Relaxed structures: amorphous In59Sn22W19 oxide

A learned potential made each cell by melting and quenching, and DFT then relaxed it at 0 K.

A cell of the glass, with its volume free (In20O65Sn7W7), relaxed in r2SCAN+rVV10:
99
Lattice="10.8059 0 0 0 10.8059 0 0 0 10.8059" pbc="T T T"
O 6.051 0.241 -0.001
O 10.109 5.484 0.168
In 7.729 9.757 0.486
O 3.432 1.562 0.803
O 1.999 4.29 0.792
O 1.534 7.975 0.809
O 4.3 6.647 1.131
O 3.611 9.461 1.099
In 10.324 7.675 1.346
W 3.646 4.862 1.429
In 10.256 0.654 1.489
O 0.646 2.334 1.628
W 7.324 3.356 1.574
O 6.537 4.978 1.712
O 8.281 6.884 1.686
Sn 0.121 4.403 1.751
In 6.184 7.297 1.921
W 3.463 0.362 2.133
O 8.421 1.6 2.091
O 8.965 4.072 2.269
Sn 2.963 7.876 2.325
O 6.997 9.297 2.326
O 9.828 9.57 2.276
O 6.121 2.489 2.531
O 1.785 10.607 2.6
O 2.542 5.952 2.705
O 4.124 3.932 2.839
O 10.605 6.234 2.849
O 4.963 10.656 2.948
O 4.639 7.891 3.513
In 8.591 5.775 3.625
O 3.339 1.532 3.669
In 1.429 2.232 3.743
O 0.726 4.112 3.676
O 1.771 8.173 3.928
O 10.581 0.974 4.013
In 0.258 9.591 3.977
In 8.019 1.77 4.115
O 6.984 7.123 4.104
Sn 7.831 9.055 4.061
O 7.41 4.054 4.492
In 1.289 6.05 4.484
O 9.503 8.143 4.634
In 5.338 3.482 4.692
In 4.728 0.217 5.025
O 4.965 5.546 4.996
O 6.206 1.605 5.137
O 8.475 10.699 5.136
W 5.283 7.249 5.311
O 6.18 9.302 5.322
O 9.227 5.649 5.707
O 9.066 2.482 5.819
O 1.315 2.21 5.933
O 2.325 4.928 5.978
O 0.429 10.051 6
Sn 10.436 1.067 6.1
O 3.895 2.73 6.094
O 3.709 7.67 6.167
O 1.018 7.226 6.401
Sn 8.142 4.152 6.467
O 3.482 10.665 6.502
In 9.75 7.444 6.695
In 2.173 9.172 6.658
O 6.255 7.144 6.852
In 7.392 10.212 6.928
W 2.463 3.321 6.972
O 6.275 3.94 7.073
O 0.588 4.106 7.603
In 2.511 6.391 7.741
O 8.858 8.989 7.712
O 10.056 0.9 8.026
O 3.652 4.655 8.085
O 5.808 9.664 8.245
O 7.079 0.964 8.274
O 8.838 3.887 8.344
O 2.335 2.389 8.524
O 9.488 6.272 8.549
O 1.215 8.963 8.566
Sn 5.433 4.145 8.892
In 5.546 7.66 8.868
O 4.958 2.206 9.037
W 10.601 4.815 9.063
O 3.504 7.745 9.087
In 10.23 9.9 9.121
W 5.344 0.454 9.209
In 8.694 2.017 9.227
O 1.271 5.816 9.32
O 6.456 5.79 9.363
O 3.656 10.617 9.423
O 10.628 3.158 10.039
Sn 2.389 9.188 10.182
In 8.202 6.586 10.303
O 9.044 0.372 10.515
In 1.675 2.075 10.464
O 9.347 8.463 10.469
O 0.995 0.006 10.595
O 7.302 3.052 10.596
O 6.59 8.076 10.657
O 4.548 4.231 10.796

A cell of the glass, with its volume free (In20O64Sn8W6), relaxed in r2SCAN+rVV10:
98
Lattice="10.869 0 0 0 10.869 0 0 0 10.869" pbc="T T T"
O 2.927 0.373 0.041
O 1.824 8.743 0.447
Sn 4.726 1.437 0.614
O 8.394 5.116 0.573
O 7.157 7.332 0.62
O 5.097 10.273 0.607
In 3.607 5.795 0.73
O 10.81 6.134 0.766
In 10.551 4.049 0.927
O 4.297 7.873 0.864
O 6.533 2.215 1.147
O 9.611 8.73 1.069
O 10.606 0.457 1.167
In 8.454 1.221 1.199
In 6.619 4.262 1.388
Sn 9.034 6.847 1.427
O 1.372 2.832 1.699
In 6.064 8.796 1.729
O 4.707 4.694 1.998
In 0.421 9.463 2.021
O 7.527 10.262 2.225
O 9.37 2.66 2.409
O 2.256 5.438 2.413
O 4.057 1.522 2.5
O 1.897 10.746 2.634
In 0.358 1.468 3.009
In 3.179 3.429 3.042
O 0.716 7.624 2.993
O 7.499 4.804 3.204
O 4.382 9.593 3.166
O 10.515 4.974 3.274
O 8.846 7.315 3.384
W 1.093 6.049 3.731
O 6.438 7.936 3.688
Sn 8.384 9.279 3.714
O 10.07 10.422 3.787
W 3.302 0.072 3.877
Sn 8.892 3.555 4.105
O 2.142 1.767 4.303
O 4.677 3.483 4.596
Sn 7.298 6.224 4.632
In 4.482 7.923 4.589
O 2.682 6.965 4.709
O 10.457 2.461 4.757
O 2.045 4.408 4.782
O 7.819 1.984 4.852
O 2.551 9.891 5.082
O 4.42 0.74 5.237
O 5.399 6.102 5.34
O 0.274 6.389 5.438
O 7.767 10.025 5.408
In 5.926 2.126 5.598
O 8.419 4.752 5.602
In 9.381 0.566 5.707
Sn 1.254 2.763 5.926
Sn 3.997 4.681 6.025
O 8.211 7.246 6.123
O 4.949 8.817 6.395
O 0.503 0.962 6.501
In 1.792 7.265 6.631
In 9.707 5.77 6.901
In 6.945 8.677 6.862
O 10.219 9.78 6.93
O 2.764 3.286 7.138
In 3.873 10.392 7.103
O 6.019 0.542 7.198
O 5.44 3.664 7.181
O 10.816 3.815 7.222
O 3.194 5.901 7.356
O 1.95 9.071 7.456
O 8.65 1.265 7.626
W 0.732 10.464 7.894
O 2.416 0.531 8.069
O 0.463 6.379 8.14
In 1.839 4.645 8.544
O 7.593 9.748 8.463
W 7.15 0.776 8.638
O 8.455 5.078 8.584
O 6.592 7.176 8.557
In 9.745 2.816 8.758
O 7.344 2.665 8.999
O 0.025 0.859 9.124
Sn 5.445 3.344 9.126
O 3.851 9.111 9.197
O 0.187 9.242 9.383
O 5.436 1.215 9.509
W 7.548 6.216 9.66
O 9.08 7.301 9.761
O 0.817 3.485 9.9
O 2.409 6.073 10.043
In 0.662 7.28 10.031
In 9.093 9.428 9.983
O 6.061 5.021 10.178
O 7.924 0.245 10.324
O 4.022 3.174 10.523
In 1.139 1.553 10.772
O 9.433 2.625 10.753
W 3.485 9.385 10.86

A cell of the glass, with its volume free (In20O64Sn8W6), relaxed in r2SCAN+rVV10:
98
Lattice="10.8244 0 0 0 10.8244 0 0 0 10.8244" pbc="T T T"
O 9.44 3.11 0.185
In 2.232 3.406 0.203
O 9.511 0.571 0.414
In 4.75 6.043 0.399
In 7.632 10.324 0.445
O 0.299 6.974 0.454
O 1.57 9.882 0.626
O 7.081 3.934 0.733
O 4.888 8.092 0.661
O 0.813 1.73 0.819
Sn 10.3 4.988 0.761
O 3.942 2.432 0.996
W 3.501 9.155 1.026
O 8.763 6.043 1.356
O 9.178 8.969 1.499
O 1.15 4.452 1.642
W 9.903 1.974 1.654
O 2.531 7.798 1.815
O 3.712 5.098 1.913
In 0.418 8.737 1.926
O 6.219 6.137 1.98
W 7.442 4.902 2.207
O 6.944 9.874 2.395
O 4.091 10.122 2.356
O 8.438 1.211 2.514
O 9.384 3.717 2.457
In 4.469 3.353 2.757
In 2.058 5.923 2.894
O 0.12 1.925 3.284
O 6.539 3.577 3.322
W 8.45 9.628 3.4
O 0.567 7.377 3.461
O 10.3 10.053 3.471
O 4.905 1.58 3.817
O 8.264 5.328 3.965
O 8.306 8.032 4.13
In 7.068 1.611 4.162
O 2.1 9.97 4.169
O 5.463 5.848 4.449
In 10.157 3.512 4.482
O 0.675 5.059 4.471
In 4.116 10.521 4.488
O 3.419 3.71 4.577
In 9.816 6.65 4.657
In 0.683 0.554 4.809
O 2.983 6.677 4.799
O 7.995 10.651 4.83
O 4.975 8.641 5.028
In 1.695 8.263 5.19
O 8.409 2.731 5.412
W 4.863 6.932 5.629
Sn 4.396 2.406 5.814
In 7.388 4.646 5.823
O 5.757 0.815 5.908
O 2.886 1.022 5.875
In 2.198 4.812 5.935
O 0.411 2.441 6.039
O 10.68 8.06 5.99
O 9.209 5.513 6.307
O 5.708 3.788 6.624
O 10.43 10.783 6.576
O 6.409 6.643 6.699
O 2.981 8.835 6.872
O 3.868 6.01 7.021
In 9.46 1.837 7.249
O 3.221 3.366 7.275
O 7.976 8.881 7.436
O 1.064 5.428 7.495
Sn 9.981 9.081 7.545
In 6.574 10.564 7.485
In 1.847 1.741 7.648
O 8.722 3.666 8.179
Sn 9.913 5.339 8.152
O 5.346 8.843 8.171
O 4.513 0.37 8.257
O 7.874 1.058 8.349
Sn 4.581 4.582 8.306
W 3.502 9.519 8.458
O 10.588 7.361 8.59
Sn 6.858 7.477 8.561
O 1.915 10.495 8.594
O 0.111 1.716 8.796
O 8.377 6.261 9.189
O 5.479 3.108 9.307
O 5.644 6.013 9.335
In 1.59 6.496 9.351
O 10.109 9.686 9.459
O 2.697 2.009 9.581
O 2.965 8.137 9.588
In 7.588 2.742 9.747
O 0.27 4.772 9.781
O 3.197 5.095 9.879
Sn 4.577 1.463 10.139
Sn 0.528 0.303 10.151
O 7.403 8.592 10.169
O 3.923 10.332 10.417
In 9.33 7.789 10.469
O 6.475 1.1 10.719

A cell of the glass, with its volume free (In20O65Sn7W7), relaxed in r2SCAN+rVV10:
99
Lattice="10.7719 0 0 0 10.7719 0 0 0 10.7719" pbc="T T T"
O 10.286 8.533 0.226
O 7.208 6.947 0.45
O 2.469 9.394 0.41
O 8.081 1.494 0.469
O 0.137 0.722 0.66
O 1.966 6.84 0.681
O 2.306 3.809 0.871
In 5.254 3.763 0.887
In 6.323 8.853 0.942
O 9.825 3.533 0.989
O 7.275 4.041 0.973
In 0.734 5.152 0.969
O 9.639 6.246 1.131
O 4.539 7.755 1.177
O 8.248 9.653 1.581
O 2.846 0.797 1.681
Sn 7.821 5.745 2.034
W 1.151 0.812 2.136
Sn 2.7 8.114 2.064
O 5.567 10.458 2.219
In 9.957 8.293 2.26
In 7.435 0.679 2.416
O 0.908 2.538 2.538
O 4.151 3.19 2.563
O 5.85 5.629 2.619
O 0.384 9.967 2.727
Sn 9.873 3.225 2.999
O 0.225 4.956 2.997
O 8.438 7.285 3.227
O 0.956 7.684 3.364
O 9.034 1.436 3.481
O 8.281 4.376 3.509
O 3.411 6.514 3.474
O 3.121 9.304 3.617
O 6.298 2.215 3.717
O 5.72 8.048 3.938
W 5.056 6.319 4.13
Sn 4.978 9.974 4.1
W 4.664 2.647 4.177
O 1.196 0.897 4.296
O 4.002 0.957 4.492
O 7.067 10.317 4.484
In 0.818 6.02 4.6
In 1.051 9.556 4.738
O 4.788 4.523 4.76
In 7.786 8.277 4.901
O 2.472 3.218 5.024
O 10.252 3.307 4.995
O 6.909 6.074 5.161
O 9.702 9.219 5.353
In 8.552 0.703 5.543
Sn 8.457 4.661 5.515
W 0.99 2.29 5.651
O 9.934 5.913 5.961
O 7.614 2.67 6.13
O 4.451 6.758 6.051
O 4.858 2.596 6.214
O 4.798 9.693 6.18
O 1.839 5.817 6.344
O 10.433 0.99 6.376
In 3.499 4.642 6.486
O 1.765 8.8 6.455
O 2.06 1.251 6.835
In 4.026 0.775 7.003
O 7.529 8.097 6.964
O 0.575 3.293 7.203
Sn 3.528 8.372 7.25
In 6.345 6.412 7.281
O 7.732 4.741 7.37
O 8.133 10.673 7.443
W 6.415 3.038 7.528
In 9.501 9.018 7.486
O 5.333 4.548 7.635
In 0.382 5.372 7.811
O 5.877 1.304 7.962
O 2.992 3.623 8.159
In 6.489 9.703 8.307
In 0.504 1.279 8.36
O 5.195 7.737 8.514
O 3.492 10.13 8.481
O 10.314 7.216 8.595
O 2.523 7.333 8.703
O 10.72 10.116 8.899
O 9.636 2.272 9.254
O 7 3.126 9.275
O 8.171 8.864 9.468
O 1.169 4.648 9.642
O 2.022 1.681 9.746
O 8.93 4.949 9.725
In 1.196 8.56 9.75
W 2.743 3.382 9.936
Sn 8.97 7.081 10.143
O 4.251 4.84 10.226
In 3.923 6.856 10.18
O 5.728 10.14 10.208
W 8.612 3.224 10.359
In 3.794 0.171 10.514
O 4.322 2.288 10.473
In 9.224 10.462 10.579

A cell of the glass, with its volume free (In20O64Sn8W6), relaxed in r2SCAN+rVV10:
98
Lattice="10.9237 0 0 0 10.9237 0 0 0 10.9237" pbc="T T T"
O 6.618 7.544 0.06
Sn 3.487 10.64 0.253
O 4.226 6.808 0.364
Sn 0.513 9.731 0.383
O 10.496 2.104 0.542
O 2.352 8.938 0.49
In 6.36 0.868 0.633
In 10.755 5.912 0.557
O 10.406 8.02 0.699
O 6.147 4.932 0.836
In 3.084 5.107 0.806
In 1.518 2.363 0.951
O 7.829 9.622 0.999
O 8.28 1.21 1.334
O 1.16 4.553 1.407
O 5.112 10.292 1.384
O 9.498 4.488 1.635
O 2.699 0.865 1.785
O 5.438 2.261 1.881
In 6.161 8.602 1.919
O 0.098 10.587 2.112
In 7.632 5.023 2.186
O 8.284 7.143 2.282
Sn 9.479 2.528 2.418
O 3.352 3.698 2.438
In 8.941 10.329 2.65
O 2.436 6.563 2.761
O 0.544 2.465 3.034
O 7.701 3.226 3.243
W 4.53 2.323 3.412
In 1.532 4.382 3.405
O 4.953 7.71 3.385
In 1.451 0.457 3.611
O 7.283 9.319 3.639
O 2.751 9.466 3.621
O 9.314 1.012 3.873
O 10.007 8.775 3.866
W 9.044 7.297 3.964
W 3.059 7.724 3.971
O 7.431 5.738 4.146
O 5.304 0.847 4.179
O 10.248 6.012 4.162
O 2.891 1.921 4.364
O 5.304 3.579 4.407
O 1.589 7.677 5.1
Sn 7.287 3.897 5.175
In 6.071 6.996 5.157
In 6.48 10.437 5.195
O 9.324 3.45 5.277
O 1.556 4.517 5.362
O 3.939 6.802 5.425
O 8.23 7.579 5.622
O 0.789 0.834 5.813
In 9.641 1.411 5.906
O 7.132 2.096 6.133
In 2.074 2.592 6.242
In 10.535 4.841 6.212
O 5.789 8.734 6.288
O 6.164 5.22 6.36
O 8.208 10.674 6.396
Sn 1.196 7.737 7.017
In 9.011 8.828 7.1
In 4.259 5.592 7.16
O 10.425 6.734 7.17
O 0.02 9.423 7.287
O 5.793 0.018 7.517
O 0.518 3.348 7.48
O 3.381 3.782 7.514
O 8.726 4.515 7.528
O 2.947 1.291 7.763
O 2.332 6.271 7.817
W 7.05 1.319 7.85
O 8.959 1.582 8.031
O 2.475 8.932 8
In 1.487 10.803 7.961
Sn 5.682 8.984 8.273
O 5.942 2.624 8.4
O 4.922 7.088 8.632
O 7.67 8.678 8.706
In 1.489 4.607 8.831
Sn 3.964 2.571 9.02
O 7.005 5.634 9.133
W 8.728 4.736 9.269
O 7.257 0.606 9.629
O 10.498 4.532 9.724
O 4.498 4.668 9.738
In 3.017 7.742 9.712
O 4.451 9.452 9.734
O 1.592 0.178 10.134
O 8.113 3.297 10.091
O 9.852 10.049 10.053
In 9.225 1.225 10.188
O 2.447 3.279 10.23
O 9.049 6.438 10.215
O 4.529 1.281 10.406
W 5.696 5.959 10.355
O 1.709 6.188 10.363
Sn 8.567 8.377 10.577

A cell of the glass, with its volume free (In20O65Sn7W7), relaxed in r2SCAN+rVV10:
99
Lattice="10.9986 0 0 0 10.9986 0 0 0 10.9986" pbc="T T T"
O 4.364 4.785 0.099
O 4.071 7.33 0.287
In 8.445 0.504 0.362
O 7.354 4.348 0.375
O 1.738 5.913 0.449
O 2.638 2.485 0.612
O 5.124 2.186 0.815
O 8.08 6.838 0.784
O 10.522 0.617 0.909
O 1.7 9.237 0.868
In 1.155 3.983 1.065
W 8.94 5.196 1.079
In 0.653 7.508 1.317
Sn 3.643 9.01 1.395
O 8.159 9.585 1.562
O 10.262 3.604 1.693
Sn 3.917 5.895 1.779
O 7.955 1.554 2.035
In 6.59 3.139 1.983
O 5.63 8.389 2.145
O 10.248 6.213 2.17
In 3.494 1.459 2.349
O 2.599 4.612 2.519
O 3.868 10.521 2.571
In 9.959 1.738 2.683
O 8.132 4.384 2.8
O 5.44 5.056 2.769
O 3.106 7.492 2.761
W 7.211 8.736 2.821
O 5.262 2.15 3.403
O 7.849 7.188 3.49
O 0.551 8.173 3.551
O 10.017 10.669 3.606
O 2.085 2.206 3.653
In 6.947 5.383 4.17
In 10.136 6.49 4.23
O 6.908 9.705 4.304
In 2.654 4.148 4.487
O 10.397 2.287 4.675
In 2.268 7.486 4.713
W 10.79 9.609 4.79
O 0.93 5.652 4.935
O 1.531 10.345 4.852
O 7.354 2.35 5.043
W 5.626 1.917 5.223
O 9.562 8.295 5.167
O 5.002 0.209 5.296
O 8.844 5.235 5.348
In 1.176 1.451 5.383
O 3.525 5.911 5.379
O 4.341 3.218 5.486
O 3.99 8.48 5.923
In 9.074 3.05 6.047
O 6.318 5.286 6.143
Sn 5.819 9.569 6.131
O 1.932 3.408 6.31
O 1.06 8.324 6.326
O 10.38 10.603 6.352
O 6.555 7.755 6.503
Sn 4.873 6.618 6.629
O 2.405 0.854 6.936
In 0.821 5.014 6.975
In 2.476 9.818 7.042
O 5.626 1.987 7.145
Sn 8.141 5.948 7.182
In 3.51 2.513 7.444
O 10.687 3.284 7.514
O 10.154 6.171 7.53
O 7.002 10.443 7.5
O 8.881 1.471 7.657
O 8.091 3.996 7.686
Sn 8.984 10.471 7.801
O 4.553 9.932 7.926
O 9.292 8.504 8.001
Sn 0.205 7.812 8.233
O 1.693 6.408 8.257
In 7.161 2.342 8.582
O 4.691 6.223 8.553
O 1.374 9.364 8.806
O 0.18 0.824 9.035
O 7.581 6.504 9.005
W 10.426 2.426 9.127
O 3.03 3.771 9.13
O 4.08 1.292 9.354
O 5.663 3.431 9.469
W 5.525 10.306 9.459
In 2.998 6.015 9.777
O 6.675 0.668 9.934
O 6.523 8.917 9.852
O 9.118 10.235 9.854
In 6.151 5.421 9.988
O 8.874 2.333 10.089
O 0.567 3.325 10.097
In 8.536 8.082 10.101
W 4.091 2.768 10.383
O 10.651 8.015 10.408
In 0.375 10.224 10.537
O 9.821 5.163 10.59
O 4.341 10.13 10.769
